Relaxed structures: Pnma LaYO3(001) on F-43m ZnTe(110)

1 cell of LaYO3(001) on 2 of ZnTe(110), with [100] along [001]; the film is strained by +1.4% and +0.2% in the plane and −0.6% along its normal. The learned potential PET-MAD placed the film on the substrate, for up to three pairs of terminations. DFT then relaxed up to 6 Å on each side of the interface, with the rest of the substrate held and the rest of the film rigid, and the same atoms of each slab alone.

The strained slab of Pnma LaYO3(001) alone (14 La, 42 O and 14 Y atoms), relaxed in r2SCAN+rVV10:
70
Lattice="0 6.0853 0 -8.606 0 0 0 0 33.6" pbc="T T F"
O -4.082 1.116 7.303
O -0.196 1.112 7.296
O -6.441 5.507 7.76
La -6.443 1.783 7.884
La -2.136 2.127 7.991
Y -8.576 5.174 8.152
Y -4.307 5.177 8.159
O -2.139 4.575 8.406
O -7.952 3.191 9.168
O -4.942 3.197 9.172
O -8.283 5.982 10.086
O -4.598 5.985 10.094
O -2.142 1.594 10.204
La -6.441 4.639 10.827
Y -8.583 1.945 10.955
Y -4.303 1.951 10.957
La -2.134 5.309 11.119
O -6.446 2.268 11.689
O -3.642 3.743 12.126
O -0.635 3.727 12.134
O -0.634 0.704 12.727
O -3.687 0.752 12.765
O -6.44 5.342 13.123
La -2.143 2.234 13.771
Y -8.593 4.975 13.882
Y -4.288 4.976 13.886
La -6.436 1.629 13.997
O -2.142 4.609 14.643
O -4.905 3.119 15.01
O -7.96 3.152 15.034
O -7.95 0.115 15.643
O -4.897 0.074 15.677
O -2.142 1.568 16.039
La -6.436 4.672 16.686
Y -8.594 1.932 16.799
Y -4.291 1.932 16.799
La -2.143 5.277 16.911
O -6.441 2.299 17.56
O -3.683 3.792 17.922
O -0.625 3.752 17.949
O -0.634 0.704 18.558
O -3.687 0.752 18.596
O -6.44 5.342 18.954
La -2.143 2.234 19.602
Y -8.593 4.975 19.713
Y -4.288 4.976 19.717
La -6.436 1.629 19.828
O -2.142 4.609 20.474
O -4.905 3.119 20.841
O -7.96 3.152 20.865
O -7.95 0.115 21.474
O -4.897 0.074 21.508
O -2.136 1.581 21.896
La -6.445 4.611 22.47
Y -4.271 1.9 22.656
Y -0.006 1.905 22.658
La -2.148 5.301 22.788
O -6.439 2.246 23.397
O -4.02 3.966 23.502
O -0.26 3.977 23.492
O -3.624 0.666 24.439
O -0.658 0.666 24.431
O -6.444 5.397 25.291
Y -0.003 4.75 25.449
Y -4.28 4.751 25.453
La -6.442 1.724 25.622
La -2.144 2.045 25.762
O -2.141 4.406 25.801
O -8.403 2.722 26.303
O -4.483 2.723 26.312
